Relaxed structures: Pbam Bi2Al4O9(010) on Pnnm OsSb2(110)

2 cells of Bi2Al4O9(010) on 3 of OsSb2(110), with [10-1] along [1-11]; the film is strained by +2.2% and −2.9% in the plane and +0.1% along its normal. The learned potential PET-MAD placed the film on the substrate, for up to three pairs of terminations. DFT then relaxed up to 6 Å on each side of the interface, with the rest of the substrate held and the rest of the film rigid, and the same atoms of each slab alone.

The interface (40 Al, 20 Bi, 90 O, 30 Os and 60 Sb atoms), relaxed in r2SCAN+rVV10:
240
Lattice="3.2256 8.9629 0 -9.6767 0 0 0 0 57.6" pbc="T T F"
Sb -6.454 3.891 6.733
Sb -3.228 3.891 6.733
Sb -0.003 3.891 6.733
Sb -4.84 8.832 7.682
Sb -1.615 8.832 7.682
Sb 1.611 8.832 7.682
Os -8.068 2.426 8.368
Os -4.842 2.426 8.368
Os -1.617 2.426 8.368
Os -6.454 6.877 8.464
Os -3.228 6.877 8.464
Os -0.002 6.877 8.464
Sb -4.838 4.96 9.284
Sb -1.613 4.96 9.284
Sb 1.613 4.96 9.284
Sb -6.451 1.857 10.42
Sb -3.226 1.857 10.42
Sb 0 1.857 10.42
Sb -6.452 7.958 10.833
Sb -3.227 7.958 10.833
Sb -0.001 7.958 10.833
Sb -4.838 4.855 12.104
Sb -1.613 4.855 12.104
Sb 1.613 4.855 12.104
Os -6.451 2.887 12.892
Os -3.226 2.887 12.892
Os 0 2.887 12.892
Os -4.838 7.368 12.892
Os -1.613 7.368 12.892
Os 1.613 7.368 12.892
Sb -8.064 0.919 13.681
Sb -4.838 0.919 13.681
Sb -1.613 0.919 13.681
Sb -6.451 6.819 14.94
Sb -3.226 6.819 14.94
Sb 0 6.819 14.94
Sb -6.451 3.968 15.295
Sb -3.226 3.968 15.295
Sb 0 3.968 15.295
Sb -8.064 0.905 16.554
Sb -4.838 0.905 16.554
Sb -1.613 0.905 16.554
Os -8.064 3.418 17.342
Os -4.838 3.418 17.342
Os -1.613 3.418 17.342
Os -6.451 7.9 17.342
Os -3.226 7.9 17.342
Os 0 7.9 17.342
Sb -4.838 5.932 18.131
Sb -1.613 5.932 18.131
Sb 1.613 5.932 18.131
Sb -6.451 2.869 19.39
Sb -3.226 2.869 19.39
Sb 0 2.869 19.39
Sb -6.451 0.018 19.745
Sb -3.226 0.018 19.745
Sb 0 0.018 19.745
Sb -4.838 5.918 21.004
Sb -1.613 5.918 21.004
Sb 1.613 5.918 21.004
Os -6.451 3.95 21.792
Os -3.226 3.95 21.792
Os 0 3.95 21.792
Os -4.838 8.431 21.792
Os -1.613 8.431 21.792
Os 1.613 8.431 21.792
Sb -8.064 1.982 22.581
Sb -4.838 1.982 22.581
Sb -1.613 1.982 22.581
Sb -3.22 7.783 23.804
Sb -6.458 7.865 23.836
Sb 0.009 7.863 23.868
Sb -3.231 4.949 24.259
Sb -6.482 5.007 24.268
Sb -0.001 5.009 24.278
Sb -4.971 1.886 25.321
Sb -1.477 1.93 25.331
Sb -8.055 1.979 25.553
Os -3.23 8.855 26.089
Os -3.213 0.088 26.184
Os -6.44 8.93 26.228
Os -4.898 4.372 26.294
Os -1.582 4.426 26.307
Os 1.602 4.51 26.428
Sb -4.849 6.978 26.923
Sb -1.574 7.07 27.14
Sb 1.677 7.061 27.258
Sb -3.268 2.596 27.58
Sb -6.465 3.611 28.37
Sb -0.078 4.179 28.505
Bi -0.396 1.073 28.809
Bi -3.652 5.398 29.048
O 2.307 7.327 29.162
O -3.788 3.094 29.479
O -2.264 0.849 29.645
O -5.783 5.095 29.739
Al -6.385 6.618 30.444
Al -2.917 2.108 30.656
O 0.15 0.913 30.957
O -4.844 7.535 30.964
O -1.54 3.127 31.128
O -3.247 5.287 31.265
Al -8.075 0.242 31.843
Al 0.003 2.543 31.926
Al -3.307 6.997 31.949
O -3.89 1.687 32.025
Al -1.601 4.748 31.962
O -7.22 6.319 31.961
O -7.937 2.053 32.331
O 0.176 4.346 32.345
O -1.517 6.559 32.327
O -3.096 8.805 32.255
Al -4.993 0.784 33.012
Al 1.493 5.323 33.014
Bi -4.579 4.302 33.068
Bi 1.824 8.754 33.062
O -5.685 8.658 33.41
O -0.814 1.929 33.463
O -2.434 4.201 33.519
O -4.08 6.439 33.498
O -7.266 4.251 34.113
O -0.851 8.703 34.13
O -5.686 1.96 34.155
O 0.778 6.486 34.157
Bi -7.779 2.202 34.461
Bi -1.33 6.66 34.479
Al -1.791 2.929 34.565
Al -5.051 7.453 34.564
O -3.175 2.038 35.151
O -4.772 4.294 35.242
O -6.409 6.535 35.155
O 1.676 8.775 35.215
Al -3.293 0.334 35.82
Al -4.835 2.505 35.835
O -0.835 3.655 35.828
Al -6.519 4.815 35.82
Al 1.616 6.986 35.835
O -4.061 8.137 35.828
O -6.58 3.013 36.39
O -0.129 7.494 36.39
O -4.952 0.791 36.525
O 1.499 5.273 36.525
Al 0.129 4.338 37.115
Al -3.097 8.819 37.115
Bi -0.346 0.691 37.157
Bi -3.571 5.173 37.157
O -2.454 0.852 37.508
O -4.047 3.114 37.5
O -5.68 5.333 37.508
O 2.404 7.595 37.5
O -7.276 0.872 38.207
O 0.775 3.096 38.202
O -0.824 5.353 38.207
O -2.451 7.577 38.202
Al -3.098 2.097 38.594
Bi -6.793 2.928 38.55
Al -6.323 6.579 38.594
Bi -0.342 7.409 38.55
O -1.726 3.031 39.182
O -4.951 7.512 39.182
O -0.129 0.773 39.317
O -3.354 5.255 39.317
Al -8.062 0.263 39.873
O -4.067 1.42 39.881
Al -0.067 2.576 39.888
Al -1.611 4.744 39.873
O -7.293 5.902 39.881
Al -3.292 7.057 39.888
O -8.001 2.067 40.444
O -1.549 6.548 40.444
O 0.049 4.29 40.579
O -3.177 8.771 40.579
Al -5.032 0.741 41.169
Bi -4.561 4.392 41.211
Al 1.419 5.223 41.169
Bi 1.89 8.873 41.211
O -0.857 1.968 41.554
O -2.452 4.226 41.561
O -4.082 6.449 41.554
O -5.678 8.707 41.561
O -5.676 1.985 42.256
O -7.306 4.207 42.262
O 0.775 6.467 42.256
O -0.855 8.689 42.262
Bi -7.785 2.149 42.605
Al -1.807 2.983 42.649
Bi -1.334 6.63 42.605
Al -5.032 7.465 42.649
O -3.176 2.048 43.237
O -6.402 6.529 43.237
O -4.774 4.307 43.372
O 1.678 8.789 43.372
Al -3.293 0.334 43.929
Al -4.835 2.505 43.944
O -0.835 3.655 43.937
Al -6.519 4.815 43.929
Al 1.616 6.986 43.944
O -4.061 8.137 43.937
O -6.58 3.013 44.499
O -0.129 7.494 44.499
O -4.955 0.782 44.617
O 1.496 5.264 44.617
Al 0.116 4.369 45.227
Al -3.109 8.85 45.227
Bi -0.307 0.638 45.26
Bi -3.533 5.119 45.26
O -2.416 0.85 45.564
O -4.077 3.071 45.644
O -5.641 5.332 45.564
O 2.374 7.552 45.644
O -7.332 0.874 46.317
O 0.749 3.119 46.333
O -0.881 5.356 46.317
O -2.477 7.6 46.333
Al -3.148 1.984 46.71
Bi -6.727 3.087 46.684
Al -6.374 6.466 46.71
Bi -0.276 7.569 46.684
O -0.199 0.784 47.391
O -3.424 5.265 47.391
O -1.899 2.958 47.509
O -5.125 7.44 47.509
O -4.125 0.848 47.609
O -7.351 5.329 47.609
Al -8.147 0.299 47.851
Al -0.125 2.573 47.869
Al -1.696 4.781 47.851
Al -3.351 7.054 47.869
O -0.173 4.217 48.718
O -3.398 8.698 48.718
O -8.377 1.894 48.842
O -1.926 6.375 48.842
Al -5.136 0.718 49.033
Al 1.316 5.199 49.033
O -5.654 2.349 49.377
O 0.797 6.83 49.377
O -7.607 4.423 50.392
O -1.156 8.905 50.392
Bi -7.283 2.456 50.595
Bi -0.832 6.938 50.595

The strained slab of Pbam Bi2Al4O9(010) alone (40 Al, 20 Bi and 90 O atoms), relaxed in r2SCAN+rVV10:
150
Lattice="3.2256 8.9629 0 -9.6767 0 0 0 0 34.56" pbc="T T F"
Bi -0.603 0.333 6.566
Bi -3.828 4.815 6.566
O -3.541 2.841 6.771
O -6.766 7.322 6.77
O -2.247 0.436 7.756
O -5.472 4.917 7.756
Al -2.762 2.067 8.116
Al -5.988 6.548 8.116
O -9.222 0.877 8.343
O -2.771 5.359 8.343
O -1.272 3.053 8.431
O -4.497 7.535 8.431
Al -7.771 0.216 9.288
Al 0.25 2.491 9.304
Al -1.319 4.697 9.288
Al -2.976 6.972 9.304
O -3.762 1.934 9.549
O -6.987 6.415 9.549
O 0.454 4.313 9.648
O -2.772 8.795 9.648
O -7.693 2.012 9.753
O -1.241 6.493 9.753
Al -4.744 0.804 10.451
Bi -4.383 4.191 10.468
Al 1.708 5.285 10.451
Bi 2.068 8.672 10.468
O -0.564 1.915 10.842
O -2.187 4.153 10.829
O -3.79 6.397 10.842
O -5.413 8.635 10.829
O -7.047 4.196 11.517
O -0.597 8.678 11.517
O -5.484 1.928 11.597
O 0.967 6.409 11.598
Bi -7.586 2.15 11.891
Al -1.559 2.901 11.937
Bi -1.134 6.632 11.891
Al -4.785 7.383 11.937
O -2.939 2.003 12.545
O -6.165 6.485 12.544
O -4.539 4.242 12.629
O 1.912 8.724 12.629
Al -3.061 0.286 13.221
Al -4.603 2.457 13.236
O -0.604 3.607 13.229
Al -6.287 4.767 13.221
Al 1.848 6.938 13.236
O -3.829 8.089 13.229
O -6.348 2.965 13.791
O 0.103 7.446 13.791
O -4.72 0.743 13.927
O 1.731 5.225 13.927
Al 0.361 4.29 14.516
Al -2.865 8.771 14.516
Bi -0.114 0.643 14.558
Bi -3.339 5.125 14.558
O -2.223 0.804 14.909
O -3.815 3.066 14.902
O -5.448 5.285 14.909
O 2.636 7.547 14.902
O -7.044 0.824 15.608
O 1.007 3.048 15.604
O -0.592 5.305 15.608
O -2.219 7.529 15.604
Al -2.866 2.049 15.995
Bi -6.561 2.88 15.952
Al -6.091 6.531 15.995
Bi -0.11 7.361 15.952
O -1.494 2.983 16.583
O -4.719 7.464 16.583
O 0.103 0.725 16.718
O -3.122 5.207 16.718
Al -7.83 0.215 17.275
O -3.835 1.372 17.282
Al 0.165 2.528 17.289
Al -1.379 4.696 17.275
O -7.061 5.854 17.282
Al -3.06 7.009 17.289
O -7.769 2.019 17.846
O -1.317 6.5 17.846
O 0.28 4.242 17.981
O -2.945 8.723 17.981
Al -4.8 0.693 18.57
Bi -4.329 4.344 18.612
Al 1.651 5.175 18.57
Bi 2.122 8.825 18.612
O -0.625 1.92 18.955
O -2.22 4.178 18.963
O -3.85 6.401 18.955
O -5.446 8.659 18.963
O -5.444 1.937 19.657
O -7.074 4.159 19.664
O 1.007 6.419 19.657
O -0.623 8.641 19.664
Bi -7.554 2.101 20.007
Al -1.575 2.936 20.05
Bi -1.102 6.582 20.007
Al -4.8 7.417 20.05
O -2.944 2 20.638
O -6.17 6.481 20.638
O -4.542 4.259 20.773
O 1.909 8.741 20.773
Al -3.061 0.286 21.33
Al -4.603 2.457 21.345
O -0.604 3.607 21.338
Al -6.287 4.767 21.33
Al 1.848 6.938 21.345
O -3.829 8.089 21.338
O -6.348 2.965 21.9
O 0.103 7.446 21.9
O -4.723 0.734 22.018
O 1.728 5.216 22.018
Al 0.348 4.321 22.628
Al -2.877 8.802 22.628
Bi -0.076 0.59 22.661
Bi -3.301 5.071 22.661
O -2.184 0.802 22.965
O -3.845 3.023 23.046
O -5.409 5.284 22.965
O 2.606 7.504 23.046
O -7.1 0.826 23.718
O 0.981 3.071 23.734
O -0.649 5.308 23.718
O -2.245 7.552 23.734
Al -2.917 1.936 24.111
Bi -6.495 3.039 24.085
Al -6.142 6.418 24.111
Bi -0.044 7.521 24.085
O 0.033 0.736 24.793
O -3.192 5.217 24.793
O -1.667 2.91 24.91
O -4.893 7.392 24.91
O -3.893 0.8 25.011
O -7.119 5.281 25.011
Al -7.915 0.251 25.252
Al 0.107 2.525 25.27
Al -1.464 4.733 25.252
Al -3.119 7.006 25.27
O 0.059 4.169 26.119
O -3.166 8.65 26.119
O -8.145 1.846 26.243
O -1.694 6.327 26.243
Al -4.904 0.67 26.435
Al 1.548 5.151 26.435
O -5.422 2.301 26.778
O 1.029 6.782 26.778
O -7.375 4.375 27.793
O -0.924 8.857 27.793
Bi -7.051 2.408 27.996
Bi -0.6 6.889 27.996
